Relaxed point defects in SnO2 (P-3m1)

Each is one defect in a periodic cell, named by the atoms that it adds and removes. Nearby atoms may have rearranged, and its site needn't be the most stable one. Unless it was free, the lattice is the bulk crystal's, which may come from another functional.

One Sn vacancy (O78Sn38, charge -4), relaxed in r2SCAN+rVV10:
116
Lattice="11.1563 -2.7605 4.4882 7.9688 8.2814 -4.4882 -3.1875 11.0419 4.4882" pbc="T T T"
O 3.185 3.697 -0.971
O 6.355 3.671 -0.996
O 4.746 6.427 -0.974
O 7.965 6.414 -1.02
O 11.185 6.42 -0.975
O 14.331 6.433 -0.971
O 6.351 9.219 -1.02
O 9.587 9.214 -1.02
O 12.768 9.191 -0.996
O 4.78 11.985 -0.996
O 7.972 12.001 -0.973
O 6.388 14.718 -0.971
Sn 7.968 8.283 -0.111
Sn 1.528 2.652 0.001
Sn 4.735 2.739 0.01
Sn 7.953 2.76 -0.019
Sn 3.163 5.494 0.02
Sn 6.361 5.512 -0.03
Sn 9.57 5.518 -0.033
Sn 12.785 5.516 0.02
Sn 16.064 5.52 0.002
Sn 4.773 8.277 -0.033
Sn 11.17 8.276 -0.03
Sn 14.385 8.254 0.011
Sn 12.757 11.031 -0.019
Sn 3.193 11.056 -0.019
Sn 6.372 11.06 -0.03
Sn 9.56 11.052 -0.032
Sn 7.955 13.839 0.021
Sn 4.784 13.854 0.011
Sn 6.311 16.676 0.001
O 6.39 7.372 0.946
O 9.546 7.371 0.946
O 7.969 10.105 0.946
O 6.387 1.853 0.992
O 9.553 1.857 0.996
O 1.593 4.612 0.995
O 4.801 4.606 1.009
O 7.971 4.607 0.973
O 11.146 4.604 1.001
O 14.334 4.597 0.994
O 3.193 7.37 1.001
O 12.735 7.378 1.009
O 1.611 10.123 0.996
O 4.783 10.117 0.973
O 11.149 10.123 0.973
O 14.327 10.128 0.992
O 3.19 12.866 0.992
O 6.367 12.864 1.01
O 9.565 12.874 1.001
O 12.741 12.868 0.996
O 7.976 15.64 0.995
O 3.215 1.857 1.062
O -0.002 2.097 1.139
O 17.309 4.472 1.139
O 15.91 7.379 1.063
O 4.779 15.612 1.063
O 6.595 18.278 1.138
O -1.374 12.092 3.349
O 15.937 14.467 3.349
O 9.34 -1.714 3.35
O 11.156 0.953 3.426
O 0.026 9.186 3.426
O 12.72 14.708 3.426
O 7.959 0.926 3.494
O 3.195 3.697 3.493
O 6.371 3.691 3.488
O 9.568 3.701 3.479
O 12.746 3.698 3.497
O 1.608 6.437 3.497
O 4.786 6.442 3.516
O 11.152 6.447 3.516
O 14.325 6.442 3.493
O 7.967 6.46 3.543
O 3.2 9.187 3.479
O 6.39 9.194 3.543
O 9.546 9.193 3.543
O 12.743 9.195 3.488
O 1.601 11.968 3.494
O 4.79 11.961 3.488
O 7.964 11.958 3.516
O 11.135 11.958 3.479
O 14.342 11.953 3.494
O 6.383 14.708 3.493
O 9.548 14.712 3.496
Sn 9.624 -0.111 4.488
Sn 7.981 2.727 4.468
Sn 11.152 2.711 4.478
Sn 3.179 5.534 4.508
Sn 6.376 5.513 4.522
Sn 9.563 5.505 4.519
Sn 12.743 5.509 4.508
Sn 1.551 8.311 4.478
Sn 4.765 8.289 4.519
Sn 11.163 8.288 4.521
Sn -0.129 11.045 4.487
Sn 3.15 11.049 4.469
Sn 6.365 11.046 4.522
Sn 9.575 11.052 4.518
Sn 12.773 11.071 4.468
Sn 7.982 13.804 4.508
Sn 11.2 13.825 4.478
Sn 14.408 13.913 4.487
Sn 7.968 8.282 4.6
O 9.548 1.847 5.46
O 7.963 4.564 5.463
O 11.156 4.58 5.485
O 9.585 7.346 5.508
O 3.168 7.374 5.485
O 6.349 7.351 5.508
O 1.605 10.132 5.46
O 4.751 10.145 5.463
O 11.19 10.137 5.463
O 7.971 10.151 5.508
O 9.581 12.894 5.485
O 12.751 12.868 5.459
